Relaxed surfaces of ZrN3MgSc (Cmcm)

Miller indices refer to the conventional cell with roughly a = 4.5 Å, b = 13.7 Å, c = 4.5 Å. A slab's termination, or an adsorbate's site, needn't be the most stable one. Unless it was free, the lattice is the bulk crystal's, which may come from another functional.

A (010) slab (4 Mg, 12 N, 4 Sc and 4 Zr atoms), relaxed in r2SCAN:
24
Lattice="4.4656 0 0 0 4.4779 0 0 0 26.5079" pbc="T T F"
N 0 1.119 7.591
Mg 2.233 1.119 7.645
Zr 0 3.358 7.579
N 2.233 3.358 7.629
N 0 3.358 9.669
Sc 0 1.119 9.827
Sc 2.233 3.358 9.795
N 2.233 1.119 9.936
N 0 1.119 12.053
Zr 2.233 1.119 12.094
N 2.233 3.358 12.14
Mg 0 3.358 12.163
Mg 0 1.119 14.345
N 2.233 1.119 14.368
Zr 2.233 3.358 14.414
N 0 3.358 14.455
N 2.233 3.358 16.572
Sc 2.233 1.119 16.713
Sc 0 3.358 16.681
N 0 1.119 16.839
Zr 0 1.119 18.929
N 2.233 1.119 18.879
N 0 3.358 18.917
Mg 2.233 3.358 18.863

A (001) slab (6 Mg, 18 N, 6 Sc and 6 Zr atoms), relaxed in r2SCAN:
36
Lattice="4.4656 0 0 -2.2328 6.8513 0 0 0 26.1947" pbc="T T F"
N 2.233 1.216 7.447
Sc 2.233 3.421 7.528
Zr 0 1.142 7.563
N 0 3.338 7.554
Mg 0 5.727 7.586
N 2.233 5.758 7.578
N 0 1.115 9.683
Mg 2.233 1.134 9.74
Sc 0 3.466 9.726
N 2.233 3.508 9.717
Zr 2.233 5.693 9.72
N 0 5.651 9.791
Zr 0 1.152 11.998
N 2.233 1.212 11.956
N 0 3.324 11.989
Sc 2.233 3.385 11.978
Mg 0 5.729 11.976
N 2.233 5.758 12.007
N 0 1.093 14.188
Mg 2.233 1.122 14.219
Sc 0 3.467 14.217
N 2.233 3.527 14.206
N 0 5.64 14.238
Zr 2.233 5.699 14.197
N 2.233 1.2 16.404
Zr 0 1.159 16.474
N 0 3.343 16.477
Sc 2.233 3.385 16.469
Mg 0 5.717 16.455
N 2.233 5.736 16.512
N 0 1.094 18.617
Mg 2.233 1.125 18.609
N 2.233 3.513 18.641
Zr 2.233 5.71 18.632
Sc 0 3.43 18.667
N 0 5.635 18.748

A (100) slab (10 Mg, 30 N, 10 Sc and 10 Zr atoms), relaxed in r2SCAN:
60
Lattice="4.4779 0 0 0 13.7025 0 0 0 23.9312" pbc="T T F"
N 1.119 1.098 7.492
Sc 1.119 3.518 7.521
Mg 3.358 5.774 7.512
Mg 1.119 7.928 7.512
Sc 3.358 10.185 7.521
N 3.358 12.605 7.492
Zr 3.358 1.169 7.634
N 3.358 3.306 7.557
N 1.119 5.633 7.553
N 3.358 8.069 7.553
N 1.119 10.396 7.557
Zr 1.119 12.534 7.634
Mg 1.119 1.178 9.744
N 3.358 1.193 9.719
N 1.119 3.513 9.71
Sc 3.358 3.456 9.723
Zr 1.119 5.722 9.705
Zr 3.358 7.981 9.705
Sc 1.119 10.247 9.723
N 3.358 10.19 9.71
N 1.119 12.51 9.719
Mg 3.358 12.525 9.744
N 3.358 5.752 9.762
N 1.119 7.951 9.762
N 1.119 1.101 11.966
Zr 3.358 1.164 11.966
N 3.358 3.312 11.966
Sc 1.119 3.499 11.966
N 1.119 5.621 11.966
Mg 3.358 5.755 11.966
Mg 1.119 7.948 11.966
N 3.358 8.082 11.966
Sc 3.358 10.203 11.966
N 1.119 10.39 11.966
Zr 1.119 12.538 11.966
N 3.358 12.602 11.966
Mg 1.119 1.178 14.187
N 3.358 1.193 14.213
N 1.119 3.513 14.221
Sc 3.358 3.456 14.208
Zr 1.119 5.722 14.226
N 3.358 5.752 14.169
N 1.119 7.951 14.169
Zr 3.358 7.981 14.226
Sc 1.119 10.247 14.208
N 3.358 10.19 14.221
N 1.119 12.51 14.213
Mg 3.358 12.525 14.187
Zr 3.358 1.169 16.297
Zr 1.119 12.534 16.297
N 1.119 1.098 16.439
N 3.358 3.306 16.374
Sc 1.119 3.518 16.411
N 1.119 5.633 16.378
Mg 3.358 5.774 16.42
Mg 1.119 7.928 16.42
N 3.358 8.069 16.378
Sc 3.358 10.185 16.411
N 1.119 10.396 16.374
N 3.358 12.605 16.439
